Relaxed surfaces of KRu2P2 (I4/mmm)

Miller indices refer to the conventional cell with roughly a = 4.0 Å, c = 12.1 Å. A slab's termination, or an adsorbate's site, needn't be the most stable one. Unless it was free, the lattice is the bulk crystal's, which may come from another functional.

A (001) slab (4 K, 8 P and 8 Ru atoms), relaxed in r2SCAN:
20
Lattice="5.685 0 0 0 5.685 0 0 0 28.0782" pbc="T T F"
K 0 0 8.11
P 2.843 0 9.782
P 0 2.843 9.782
Ru 1.423 1.423 10.901
Ru 4.262 1.423 10.901
Ru 1.423 4.262 10.901
Ru 4.262 4.262 10.901
P 0 0 12.012
P 2.843 2.843 12.015
K 2.843 0 14.039
K 0 2.843 14.039
P 0 0 16.064
P 2.843 2.843 16.066
Ru 1.42 1.42 17.177
Ru 4.265 1.42 17.177
Ru 1.42 4.265 17.177
Ru 4.265 4.265 17.177
P 2.843 0 18.297
P 0 2.843 18.297
K 2.843 2.843 19.968

A (001) slab with H2O added as an adsorbate (2 H, 8 K, 1 O, 16 P and 16 Ru atoms), relaxed in r2SCAN with the first 22 atoms held:
43
Lattice="5.685 5.685 0 -5.685 5.685 0 0 0 28.0782" pbc="T T F"
K 0 0 6.86
K 0 5.685 6.86
P 0 2.843 8.532
P -2.843 5.685 8.532
P 2.843 5.685 8.532
P 0 8.528 8.532
Ru -1.423 1.423 9.651
Ru 1.423 1.423 9.651
Ru -4.262 4.262 9.651
Ru -1.423 4.262 9.651
Ru 1.423 4.262 9.651
Ru 4.262 4.262 9.651
Ru -1.423 7.108 9.651
Ru 1.423 7.108 9.651
P 0 0 10.762
P -2.843 2.843 10.765
P 2.843 2.843 10.765
P 0 5.685 10.762
K 0 2.843 12.789
K -2.843 5.685 12.789
K 2.843 5.685 12.789
K 0 8.528 12.789
P 2.842 2.857 14.804
P 0.014 5.685 14.801
P 5.671 5.685 14.803
P 2.842 8.513 14.804
Ru 1.414 1.426 15.902
Ru -1.416 4.261 15.9
Ru 1.423 4.268 15.934
Ru 4.263 4.266 15.934
Ru -1.416 7.109 15.9
Ru 1.423 7.102 15.934
Ru 4.263 7.104 15.934
Ru 1.414 9.944 15.902
P 0.002 2.845 17.039
P -2.851 5.685 16.993
P 0.002 8.525 17.039
P 2.843 5.685 17.063
K -2.796 2.924 18.814
K -2.796 8.447 18.814
H -2.074 5.685 19.01
H -0.693 5.685 19.626
O -1.618 5.685 19.896

A (001) slab with H2O added as an adsorbate (2 H, 8 K, 1 O, 16 P and 16 Ru atoms), relaxed in r2SCAN with the first 22 atoms held:
43
Lattice="5.685 5.685 0 -5.685 5.685 0 0 0 28.0782" pbc="T T F"
K 0 0 6.86
K 0 5.685 6.86
P 0 2.843 8.532
P -2.843 5.685 8.532
P 2.843 5.685 8.532
P 0 8.528 8.532
Ru -1.423 1.423 9.651
Ru 1.423 1.423 9.651
Ru -4.262 4.262 9.651
Ru -1.423 4.262 9.651
Ru 1.423 4.262 9.651
Ru 4.262 4.262 9.651
Ru -1.423 7.108 9.651
Ru 1.423 7.108 9.651
P 0 0 10.762
P -2.843 2.843 10.765
P 2.843 2.843 10.765
P 0 5.685 10.762
K 0 2.843 12.789
K -2.843 5.685 12.789
K 2.843 5.685 12.789
K 0 8.528 12.789
P -2.842 2.841 14.804
P 2.843 2.842 14.805
P -5.684 5.683 14.806
P 0 5.684 14.798
Ru -1.42 1.419 15.917
Ru -4.264 4.264 15.918
Ru -1.419 4.264 15.916
Ru 1.42 4.265 15.917
Ru 4.265 4.264 15.922
Ru -4.264 7.104 15.922
Ru -1.42 7.104 15.914
Ru 1.42 7.104 15.917
P 0 2.843 17.032
P -2.844 5.682 17.039
P 2.842 5.684 17.032
P 0.002 8.528 17.038
K 2.808 2.884 18.835
K 2.85 8.519 18.761
H -1.469 6.071 19.083
H -0.387 7.099 19.09
O -0.997 6.655 19.706

A (001) slab with H2O added as an adsorbate (2 H, 8 K, 1 O, 16 P and 16 Ru atoms), relaxed in r2SCAN with the first 22 atoms held:
43
Lattice="5.685 5.685 0 -5.685 5.685 0 0 0 28.0782" pbc="T T F"
K 0 0 6.86
K 0 5.685 6.86
P 0 2.843 8.532
P -2.843 5.685 8.532
P 2.843 5.685 8.532
P 0 8.528 8.532
Ru -1.423 1.423 9.651
Ru 1.423 1.423 9.651
Ru -4.262 4.262 9.651
Ru -1.423 4.262 9.651
Ru 1.423 4.262 9.651
Ru 4.262 4.262 9.651
Ru -1.423 7.108 9.651
Ru 1.423 7.108 9.651
P 0 0 10.762
P -2.843 2.843 10.765
P 2.843 2.843 10.765
P 0 5.685 10.762
K 0 2.843 12.789
K -2.843 5.685 12.789
K 2.843 5.685 12.789
K 0 8.528 12.789
P 2.84 2.843 14.805
P -0.002 5.685 14.804
P 5.683 5.685 14.803
P 2.84 8.527 14.805
Ru -1.421 1.421 15.918
Ru 1.417 1.421 15.918
Ru -1.422 4.265 15.919
Ru 1.418 4.265 15.919
Ru 4.264 4.264 15.918
Ru -1.422 7.105 15.919
Ru 1.418 7.105 15.919
Ru 1.417 9.949 15.918
P -0.002 2.842 17.044
P -2.85 5.685 17.026
P 2.845 5.685 17.026
P -0.002 8.528 17.044
K 2.839 2.842 18.786
H -0.006 4.942 18.765
H -0.006 6.428 18.765
K 2.839 8.528 18.786
O -0.007 5.685 19.39

A (001) slab with NH3 added as an adsorbate (3 H, 8 K, 1 N, 16 P and 16 Ru atoms), relaxed in r2SCAN with the first 22 atoms held:
44
Lattice="5.685 5.685 0 -5.685 5.685 0 0 0 28.0782" pbc="T T F"
K 0 0 6.86
K 0 5.685 6.86
P 0 2.843 8.532
P -2.843 5.685 8.532
P 2.843 5.685 8.532
P 0 8.528 8.532
Ru -1.423 1.423 9.651
Ru 1.423 1.423 9.651
Ru -4.262 4.262 9.651
Ru -1.423 4.262 9.651
Ru 1.423 4.262 9.651
Ru 4.262 4.262 9.651
Ru -1.423 7.108 9.651
Ru 1.423 7.108 9.651
P 0 0 10.762
P -2.843 2.843 10.765
P 2.843 2.843 10.765
P 0 5.685 10.762
K 0 2.843 12.789
K -2.843 5.685 12.789
K 2.843 5.685 12.789
K 0 8.528 12.789
P 2.842 2.843 14.811
P -0.002 5.687 14.803
P 5.683 5.684 14.803
P 2.841 8.527 14.804
Ru 1.418 1.419 15.918
Ru -4.266 4.266 15.917
Ru -1.422 4.267 15.916
Ru 1.418 4.266 15.919
Ru 4.264 4.266 15.923
Ru -1.421 7.105 15.922
Ru 1.419 7.104 15.917
Ru 4.263 7.104 15.916
P -0.003 2.843 17.034
P -2.844 5.686 17.039
P 2.841 5.685 17.04
P 0.002 8.528 17.039
K -2.823 2.843 18.716
K 2.788 2.841 18.792
H -0.212 8.462 19.537
N -0.555 8.458 20.509
H -0.175 7.632 20.957
H -0.149 9.263 20.971

A (001) slab with NH3 added as an adsorbate (3 H, 8 K, 1 N, 16 P and 16 Ru atoms), relaxed in r2SCAN with the first 22 atoms held:
44
Lattice="5.685 5.685 0 -5.685 5.685 0 0 0 28.0782" pbc="T T F"
K 0 0 6.86
K 0 5.685 6.86
P 0 2.843 8.532
P -2.843 5.685 8.532
P 2.843 5.685 8.532
P 0 8.528 8.532
Ru -1.423 1.423 9.651
Ru 1.423 1.423 9.651
Ru -4.262 4.262 9.651
Ru -1.423 4.262 9.651
Ru 1.423 4.262 9.651
Ru 4.262 4.262 9.651
Ru -1.423 7.108 9.651
Ru 1.423 7.108 9.651
P 0 0 10.762
P -2.843 2.843 10.765
P 2.843 2.843 10.765
P 0 5.685 10.762
K 0 2.843 12.789
K -2.843 5.685 12.789
K 2.843 5.685 12.789
K 0 8.528 12.789
P -2.843 2.842 14.803
P 2.843 2.844 14.811
P 0.002 5.684 14.803
P 5.683 5.684 14.803
Ru -1.419 1.421 15.918
Ru 1.419 1.419 15.919
Ru -1.419 4.265 15.915
Ru 1.419 4.265 15.925
Ru 4.266 4.265 15.925
Ru -1.419 7.104 15.919
Ru 1.419 7.106 15.918
Ru 1.419 9.95 15.915
P 0 2.842 17.042
P -2.843 5.683 17.033
P 2.843 5.688 17.033
P 0 8.527 17.042
K -2.843 2.879 18.71
K -2.843 8.461 18.778
H 2.039 5.435 20.011
H 3.646 5.435 20.011
N 2.843 5.08 20.522
H 2.843 5.504 21.443
